Relaxed structures: P21/c Pt5Se4(001) on Pm-3m Ca3PN(110)

1 cell of Pt5Se4(001) on 1 of Ca3PN(110), with [010] along [001]; the film is strained by +1.3% and +0.6% in the plane and −1.0% along its normal. The learned potential PET-MAD placed the film on the substrate, for up to three pairs of terminations. DFT then relaxed up to 6 Å on each side of the interface, with the rest of the substrate held and the rest of the film rigid, and the same atoms of each slab alone.

The interface (21 Ca, 7 N, 7 P, 15 Pt and 12 Se atoms), relaxed in r2SCAN+rVV10:
62
Lattice="4.6974 0 0 0 6.6432 0 0 0 51.2" pbc="T T F"
Ca 2.343 5.434 6.639
Ca 4.695 3.083 7.674
N 2.345 3.471 7.699
P 4.69 6.525 7.985
Ca 2.348 1.42 9.162
Ca 2.348 4.696 9.666
Ca 0 0.044 11.066
P 4.691 3.273 11.128
N 2.346 6.624 11.055
Ca 2.349 1.661 12.709
Ca 2.349 4.982 12.709
P 0 0 14.37
Ca 0 3.322 14.37
N 2.349 3.322 14.37
Ca 2.349 1.661 16.031
Ca 2.349 4.982 16.031
Ca 0 0 17.692
N 2.349 0 17.692
P 0 3.322 17.692
Ca 2.349 1.661 19.352
Ca 2.349 4.982 19.352
P 0 0 21.013
Ca 0 3.322 21.013
N 2.349 3.322 21.013
Ca 2.349 1.661 22.674
Ca 2.349 4.982 22.674
P 0 3.319 24.233
Ca 0.001 0.016 24.294
N 2.347 6.633 24.322
Ca 2.406 4.837 25.913
Ca 2.335 1.555 26.096
P 4.607 0.045 27.181
N 2.341 3.572 27.96
Ca 0.035 2.992 28.115
Ca 2.111 5.793 28.861
Pt 2.658 3.148 30.161
Se 1.179 1.276 30.472
Se 4.204 5.069 30.624
Pt 4.19 2.097 32.099
Pt 2.649 6.448 32.096
Pt 1.122 4.21 32.201
Se 0.928 0.693 33.636
Se 2.836 3.357 33.672
Pt 4.228 5.362 33.979
Pt 1.866 2.009 35.648
Se 3.275 0.022 35.952
Se 0.483 4.004 36.027
Pt 0.322 0.892 37.504
Pt 3.468 3.091 37.522
Pt 1.914 5.292 37.548
Se 1.756 2.177 39.021
Se 3.66 6.157 39.1
Pt 0.368 4.17 39.4
Pt 2.714 0.84 41.069
Se 4.086 2.855 41.392
Se 1.288 5.523 41.391
Pt 1.168 1.92 42.887
Pt 2.624 4.175 42.93
Pt 4.263 6.39 42.958
Se 2.832 1.061 44.484
Pt 4.241 3.043 44.585
Se 0.948 5.011 44.593

The strained slab of P21/c Pt5Se4(001) alone (15 Pt and 12 Se atoms), relaxed in r2SCAN+rVV10:
27
Lattice="4.6974 0 0 0 6.6432 0 0 0 28" pbc="T T F"
Se 1.255 1.204 6.933
Pt 2.679 3.145 6.901
Se 4.075 5.118 7.061
Pt 4.263 2.029 8.598
Pt 1.056 4.255 8.636
Pt 2.641 6.452 8.569
Se 0.912 0.681 10.116
Se 2.81 3.353 10.133
Pt 4.185 5.364 10.455
Pt 1.84 2.026 12.124
Se 3.249 0.039 12.428
Se 0.457 4.021 12.503
Pt 0.296 0.909 13.979
Pt 3.442 3.107 13.998
Pt 1.887 5.309 14.024
Se 1.73 2.194 15.497
Se 3.634 6.174 15.575
Pt 0.342 4.187 15.876
Pt 2.688 0.857 17.544
Se 4.06 2.871 17.868
Se 1.261 5.54 17.867
Pt 1.142 1.936 19.363
Pt 2.598 4.192 19.405
Pt 4.237 6.407 19.434
Se 2.805 1.078 20.959
Pt 4.215 3.059 21.061
Se 0.921 5.027 21.069
